Relaxed structures: I4/mmm In(001) on Fm-3m RbBr(100)

9 cells of In(001) on 4 of RbBr(100), with [010] along [011]; the film is strained by −2.3% and −2.3% in the plane and +5.0% along its normal. The learned potential PET-MAD placed the film on the substrate, for up to three pairs of terminations. DFT then relaxed up to 6 Å on each side of the interface, with the rest of the substrate held and the rest of the film rigid, and the same atoms of each slab alone.

The interface (Br24In45Rb24), relaxed in r2SCAN+rVV10:
93
Lattice="9.6966 0 0 0 9.6966 0 0 0 44.8" pbc="T T F"
Br 4.847 -0.001 7.2
Br 9.695 -0.001 7.2
Rb 2.424 2.425 7.2
Rb 7.273 2.425 7.2
Br 4.847 4.847 7.2
Br 9.695 4.847 7.2
Rb 2.424 7.273 7.2
Rb 7.273 7.273 7.2
Rb 0.011 0.009 10.614
Rb 4.86 0.009 10.614
Br 2.419 2.424 10.622
Br 7.268 2.424 10.622
Rb 0.011 4.857 10.614
Rb 4.86 4.857 10.614
Br 2.419 7.273 10.622
Br 7.268 7.273 10.622
Br 0 0 14.054
Br 4.848 0 14.054
Rb 2.424 2.424 14.054
Rb 7.272 2.424 14.054
Br 0 4.848 14.054
Br 4.848 4.848 14.054
Rb 2.424 7.272 14.054
Rb 7.272 7.272 14.054
Rb 0 0 17.482
Rb 4.848 0 17.482
Br 2.424 2.424 17.482
Br 7.272 2.424 17.482
Rb 0 4.848 17.482
Rb 4.848 4.848 17.482
Br 2.424 7.272 17.482
Br 7.272 7.272 17.482
Rb 2.418 2.405 20.898
Rb 7.269 2.407 20.9
Br 4.843 4.83 20.908
Br 9.691 4.834 20.905
Rb 2.422 7.257 20.899
Rb 7.264 7.254 20.896
Br 4.845 9.68 20.891
Br 9.69 9.676 20.907
Br 2.412 2.387 24.291
Br 7.248 2.385 24.297
Rb 4.829 4.813 24.326
Rb 9.681 4.817 24.314
Br 2.42 7.253 24.299
Br 7.241 7.254 24.298
Rb 4.827 9.676 24.287
Rb 9.681 9.668 24.325
In 3.23 7.906 27.635
In 6.523 7.911 27.607
In 3.241 1.497 27.705
In 6.529 1.506 27.668
In 0.035 1.5 27.947
In 3.233 4.705 27.94
In 6.511 4.711 27.937
In 0.028 7.92 27.934
In 0.026 4.707 28.054
In 4.879 9.558 30.258
In 1.665 3.085 30.449
In 4.879 3.069 30.379
In 8.087 3.08 30.443
In 1.671 6.359 30.437
In 4.88 6.373 30.36
In 8.088 6.359 30.435
In 1.678 9.564 30.377
In 8.07 9.563 30.365
In 0.036 1.507 32.865
In 3.268 1.507 32.865
In 6.501 1.507 32.865
In 0.036 4.739 32.865
In 3.268 4.739 32.865
In 6.501 4.739 32.865
In 0.036 7.972 32.865
In 3.268 7.972 32.865
In 6.501 7.972 32.865
In 1.652 3.115 35.297
In 4.884 3.115 35.297
In 8.116 3.115 35.297
In 1.652 6.347 35.297
In 4.884 6.347 35.297
In 8.116 6.347 35.297
In 1.652 9.579 35.297
In 4.884 9.579 35.297
In 8.116 9.579 35.297
In 0.036 1.502 37.736
In 3.268 1.502 37.736
In 6.5 1.502 37.736
In 0.036 4.734 37.736
In 3.268 4.734 37.736
In 6.5 4.734 37.736
In 0.036 7.967 37.736
In 3.268 7.967 37.736
In 6.5 7.967 37.736

The strained slab of I4/mmm In(001) alone (In45), relaxed in r2SCAN+rVV10:
45
Lattice="9.6966 0 0 0 9.6966 0 0 0 23.04" pbc="T T F"
In 0.038 1.507 6.47
In 3.271 1.51 6.467
In 6.504 1.512 6.47
In 0.038 4.738 6.47
In 3.27 4.743 6.465
In 6.503 4.745 6.468
In 0.046 7.972 6.466
In 3.279 7.975 6.471
In 6.51 7.978 6.468
In 1.656 3.128 9.026
In 4.886 3.126 9.024
In 8.119 3.128 9.03
In 1.656 6.36 9.026
In 4.888 6.357 9.027
In 8.12 6.361 9.026
In 1.657 9.593 9.027
In 4.89 9.59 9.029
In 8.122 9.591 9.027
In 0.038 1.521 11.52
In 3.27 1.521 11.52
In 6.502 1.521 11.52
In 0.038 4.753 11.52
In 3.27 4.753 11.52
In 6.502 4.753 11.52
In 0.038 7.986 11.52
In 3.27 7.986 11.52
In 6.502 7.986 11.52
In 1.653 3.129 13.952
In 4.886 3.129 13.952
In 8.118 3.129 13.952
In 1.653 6.361 13.952
In 4.886 6.361 13.952
In 8.118 6.361 13.952
In 1.653 9.593 13.952
In 4.886 9.593 13.952
In 8.118 9.593 13.952
In 0.037 1.516 16.391
In 3.269 1.516 16.391
In 6.502 1.516 16.391
In 0.037 4.749 16.391
In 3.269 4.749 16.391
In 6.502 4.749 16.391
In 0.037 7.981 16.391
In 3.269 7.981 16.391
In 6.502 7.981 16.391
